Relaxed structures: CsGeSb

In CsGeSb, a fraction x of the Ge atoms was replaced by Pb. Every composition used one cell of 12 atoms with 4 of these sites, and the atoms and the lattice relaxed.

CsGeSb (Cmc21), relaxed in HSE06 (VASP):
{"group": "Cmc2_1", "cell": {"a": 4.243, "b": 7.323, "c": 14.059}, "sites": [["Cs", "4a", 0, 0.1669, 0.9902], ["Ge", "4a", 0, 0.4985, 0.2911], ["Sb", "4a", 0, 0.1676, 0.7004]]}

CsGeSb (Cmc21), relaxed in PBEsol (Quantum ESPRESSO):
{"group": "Cmc2_1", "cell": {"a": 4.224, "b": 7.279, "c": 13.709}, "sites": [["Cs", "4a", 0, 0.3332, 0.4905], ["Ge", "4a", 0, 0.0016, 0.7924], ["Sb", "4a", 0, 0.3323, 0.1988]]}

CsGeSb (Cmc21), relaxed in r2SCAN (VASP):
{"group": "Cmc2_1", "cell": {"a": 4.254, "b": 7.338, "c": 14.076}, "sites": [["Cs", "4a", 0, 0.3332, 0.49], ["Ge", "4a", 0, 0.0016, 0.7913], ["Sb", "4a", 0, 0.3322, 0.2004]]}

Cs4PbGe3Sb4 (Cm), relaxed in PBEsol (Quantum ESPRESSO):
{"group": "Cm", "cell": {"a": 28.434, "b": 4.317, "c": 7.449, "beta": 105.18}, "sites": [["Cs", "2a", 0.0042, 0, 0.6604], ["Cs", "2a", 0.2515, 0.5, 0.0839], ["Cs", "2a", 0.2584, 0, 0.5946], ["Cs", "2a", 0.4981, 0, 0.1726], ["Ge", "2a", 0.1047, 0.5, 0.601], ["Ge", "2a", 0.3532, 0, 0.3524], ["Ge", "2a", 0.3555, 0.5, 0.8534], ["Pb", "2a", 0.1029, 0, 0.1091], ["Sb", "2a", 0.1517, 0, 0.8015], ["Sb", "2a", 0.1562, 0.5, 0.343], ["Sb", "2a", 0.399, 0.5, 0.2339], ["Sb", "2a", 0.4012, 0, 0.7306]]}

Cs4PbGe3Sb4 (Cm), relaxed in r2SCAN (VASP):
{"group": "Cm", "cell": {"a": 29.144, "b": 4.351, "c": 7.522, "beta": 104.92}, "sites": [["Cs", "2a", 0.0046, 0, 0.6605], ["Cs", "2a", 0.2521, 0.5, 0.0844], ["Cs", "2a", 0.2582, 0, 0.5942], ["Cs", "2a", 0.4984, 0, 0.1729], ["Ge", "2a", 0.1056, 0.5, 0.6015], ["Ge", "2a", 0.3538, 0, 0.3535], ["Ge", "2a", 0.3558, 0.5, 0.8545], ["Pb", "2a", 0.1031, 0, 0.109], ["Sb", "2a", 0.1511, 0, 0.8018], ["Sb", "2a", 0.1552, 0.5, 0.3405], ["Sb", "2a", 0.3983, 0.5, 0.2334], ["Sb", "2a", 0.4003, 0, 0.7304]]}

Cs2PbGeSb2 (Cm), relaxed in PBEsol (Quantum ESPRESSO):
{"group": "Cm", "cell": {"a": 28.415, "b": 4.416, "c": 7.627, "beta": 105.34}, "sites": [["Cs", "2a", 0.0075, 0, 0.6605], ["Cs", "2a", 0.2508, 0.5, 0.0919], ["Cs", "2a", 0.2526, 0, 0.5779], ["Cs", "2a", 0.4952, 0, 0.1679], ["Ge", "2a", 0.1064, 0.5, 0.6063], ["Ge", "2a", 0.3542, 0, 0.3584], ["Pb", "2a", 0.1024, 0, 0.1085], ["Pb", "2a", 0.3544, 0.5, 0.8499], ["Sb", "2a", 0.1527, 0, 0.8058], ["Sb", "2a", 0.1542, 0.5, 0.3396], ["Sb", "2a", 0.4004, 0.5, 0.2533], ["Sb", "2a", 0.4059, 0, 0.7167]]}

Cs2PbGeSb2 (Cm), relaxed in r2SCAN (VASP):
{"group": "Cm", "cell": {"a": 29.121, "b": 4.452, "c": 7.709, "beta": 105.17}, "sites": [["Cs", "2a", 0.0042, 0.5, 0.8306], ["Cs", "2a", 0.2474, 0.5, 0.4223], ["Cs", "2a", 0.2485, 0, 0.907], ["Cs", "2a", 0.4924, 0.5, 0.34], ["Ge", "2a", 0.1449, 0.5, 0.6393], ["Ge", "2a", 0.393, 0, 0.3945], ["Pb", "2a", 0.1455, 0, 0.1499], ["Pb", "2a", 0.3974, 0.5, 0.8921], ["Sb", "2a", 0.0949, 0.5, 0.2824], ["Sb", "2a", 0.1003, 0, 0.7479], ["Sb", "2a", 0.3468, 0, 0.6625], ["Sb", "2a", 0.3481, 0.5, 0.195]]}

Cs4Pb3GeSb4 (Cm), relaxed in PBEsol (Quantum ESPRESSO):
{"group": "Cm", "cell": {"a": 28.46, "b": 4.517, "c": 7.791, "beta": 105.89}, "sites": [["Cs", "2a", 0.0011, 0.5, 0.8362], ["Cs", "2a", 0.2499, 0.5, 0.4247], ["Cs", "2a", 0.2544, 0, 0.9116], ["Cs", "2a", 0.4944, 0.5, 0.3274], ["Ge", "2a", 0.3556, 0.5, 0.8533], ["Pb", "2a", 0.1035, 0.5, 0.6025], ["Pb", "2a", 0.1054, 0, 0.1029], ["Pb", "2a", 0.3536, 0, 0.3584], ["Sb", "2a", 0.156, 0, 0.4901], ["Sb", "2a", 0.158, 0.5, 0.988], ["Sb", "2a", 0.4008, 0, 0.0507], ["Sb", "2a", 0.4039, 0.5, 0.5906]]}

Cs4Pb3GeSb4 (Cm), relaxed in r2SCAN (VASP):
{"group": "Cm", "cell": {"a": 29.159, "b": 4.561, "c": 7.878, "beta": 105.67}, "sites": [["Cs", "2a", 0.0014, 0.5, 0.8365], ["Cs", "2a", 0.2501, 0.5, 0.4253], ["Cs", "2a", 0.2547, 0, 0.9115], ["Cs", "2a", 0.4951, 0.5, 0.328], ["Ge", "2a", 0.3563, 0.5, 0.8529], ["Pb", "2a", 0.1039, 0.5, 0.6036], ["Pb", "2a", 0.1057, 0, 0.1037], ["Pb", "2a", 0.3539, 0, 0.3587], ["Sb", "2a", 0.155, 0, 0.4894], ["Sb", "2a", 0.157, 0.5, 0.9876], ["Sb", "2a", 0.4002, 0, 0.0503], ["Sb", "2a", 0.4032, 0.5, 0.5891]]}

CsPbSb (Cmc21), relaxed in HSE06 (VASP):
{"group": "Cmc2_1", "cell": {"a": 4.654, "b": 8.032, "c": 14.033}, "sites": [["Cs", "4a", 0, 0.1667, 0.0034], ["Pb", "4a", 0, 0.499, 0.2888], ["Sb", "4a", 0, 0.1673, 0.6895]]}

CsPbSb (Cmc21), relaxed in PBEsol (Quantum ESPRESSO):
{"group": "Cmc2_1", "cell": {"a": 4.616, "b": 7.963, "c": 13.651}, "sites": [["Cs", "4a", 0, 0.3333, 0.5029], ["Pb", "4a", 0, 0.0012, 0.7907], ["Sb", "4a", 0, 0.3326, 0.1881]]}

CsPbSb (Cmc21), relaxed in r2SCAN (VASP):
{"group": "Cmc2_1", "cell": {"a": 4.667, "b": 8.057, "c": 13.995}, "sites": [["Cs", "4a", 0, 0.3333, 0.5021], ["Pb", "4a", 0, 0.001, 0.7898], ["Sb", "4a", 0, 0.3327, 0.1898]]}
